Relaxed structures from a DFT study of atomic Mo adsorbed on Mo(110)

They can include metastable forms and reference structures, such as a clean host or a free molecule. Learned potentials proposed many of the starting structures, and made any amorphous part.

A slab (Mo65), relaxed in rev-vdW-DF2 with the first 32 atoms held:
65
Lattice="10.9074 0 0 -3.6358 10.2836 0 0 0 22.5" pbc="T T F"
Mo 0 0 6
Mo 2.727 0 6
Mo 5.454 0 6
Mo 8.181 0 6
Mo -0.909 2.571 6
Mo 1.818 2.571 6
Mo 4.545 2.571 6
Mo 7.272 2.571 6
Mo -1.818 5.142 6
Mo 0.909 5.142 6
Mo 3.636 5.142 6
Mo 6.363 5.142 6
Mo -2.727 7.713 6
Mo 0 7.713 6
Mo 2.727 7.713 6
Mo 5.454 7.713 6
Mo 0.909 1.285 8.226
Mo 3.636 1.285 8.226
Mo 6.363 1.285 8.226
Mo 9.089 1.285 8.226
Mo 0 3.856 8.226
Mo 2.727 3.856 8.226
Mo 5.454 3.856 8.226
Mo 8.181 3.856 8.226
Mo -0.909 6.427 8.226
Mo 1.818 6.427 8.226
Mo 4.545 6.427 8.226
Mo 7.272 6.427 8.226
Mo -1.818 8.998 8.226
Mo 0.909 8.998 8.226
Mo 3.636 8.998 8.226
Mo 6.363 8.998 8.226
Mo -0.909 2.571 10.437
Mo 0.931 5.173 10.438
Mo 4.523 10.253 10.439
Mo 2.717 0.007 10.468
Mo 5.442 0.004 10.466
Mo 1.823 2.581 10.465
Mo 4.545 2.571 10.456
Mo 7.267 2.561 10.465
Mo -1.81 5.15 10.465
Mo 3.647 5.138 10.466
Mo 6.372 5.135 10.468
Mo -2.727 7.713 10.456
Mo -0.007 7.723 10.466
Mo 2.727 7.713 10.47
Mo 5.461 7.703 10.466
Mo 7.264 10.276 10.465
Mo 3.613 1.289 12.619
Mo 6.324 1.305 12.613
Mo 9.08 1.272 12.624
Mo 2.766 3.836 12.613
Mo 0.01 3.87 12.624
Mo 5.476 3.853 12.618
Mo 1.809 6.415 12.58
Mo 4.54 6.431 12.6
Mo 7.282 6.407 12.618
Mo -0.941 6.458 12.613
Mo -1.828 9.018 12.618
Mo 0.913 8.995 12.6
Mo 3.645 9.011 12.58
Mo 6.394 8.967 12.613
Mo 0.91 1.284 12.692
Mo 8.179 3.857 12.693
Mo -0.91 2.571 14.404

A slab (Mo65), relaxed in rev-vdW-DF2 with the first 32 atoms held:
65
Lattice="10.9074 0 0 -3.6358 10.2836 0 0 0 22.5" pbc="T T F"
Mo 0 0 6
Mo 2.727 0 6
Mo 5.454 0 6
Mo 8.181 0 6
Mo -0.909 2.571 6
Mo 1.818 2.571 6
Mo 4.545 2.571 6
Mo 7.272 2.571 6
Mo -1.818 5.142 6
Mo 0.909 5.142 6
Mo 3.636 5.142 6
Mo 6.363 5.142 6
Mo -2.727 7.713 6
Mo 0 7.713 6
Mo 2.727 7.713 6
Mo 5.454 7.713 6
Mo 0.909 1.285 8.226
Mo 3.636 1.285 8.226
Mo 6.363 1.285 8.226
Mo 9.089 1.285 8.226
Mo 0 3.856 8.226
Mo 2.727 3.856 8.226
Mo 5.454 3.856 8.226
Mo 8.181 3.856 8.226
Mo -0.909 6.427 8.226
Mo 1.818 6.427 8.226
Mo 4.545 6.427 8.226
Mo 7.272 6.427 8.226
Mo -1.818 8.998 8.226
Mo 0.909 8.998 8.226
Mo 3.636 8.998 8.226
Mo 6.363 8.998 8.226
Mo 0.021 0.03 10.438
Mo 3.614 5.111 10.438
Mo 5.454 7.712 10.437
Mo 8.188 0.008 10.465
Mo 1.818 2.571 10.469
Mo 4.552 2.561 10.465
Mo 7.272 2.571 10.457
Mo 9.991 2.58 10.466
Mo 0.897 5.145 10.465
Mo 6.355 5.134 10.465
Mo 9.08 5.148 10.467
Mo -2.722 7.723 10.465
Mo 0 7.713 10.457
Mo 2.722 7.703 10.465
Mo -0.897 10.28 10.466
Mo 1.828 10.277 10.467
Mo 0.901 1.274 12.58
Mo 3.632 1.289 12.599
Mo 6.373 1.266 12.618
Mo 9.058 1.316 12.613
Mo 5.486 3.825 12.613
Mo 0.005 3.853 12.6
Mo 2.736 3.868 12.58
Mo 8.171 3.876 12.618
Mo -0.931 6.43 12.619
Mo 1.779 6.448 12.614
Mo 4.536 6.414 12.623
Mo -1.778 8.978 12.613
Mo 0.931 8.995 12.618
Mo 6.372 9.011 12.624
Mo 7.275 6.425 12.691
Mo 3.635 8.998 12.692
Mo 5.459 7.708 14.403
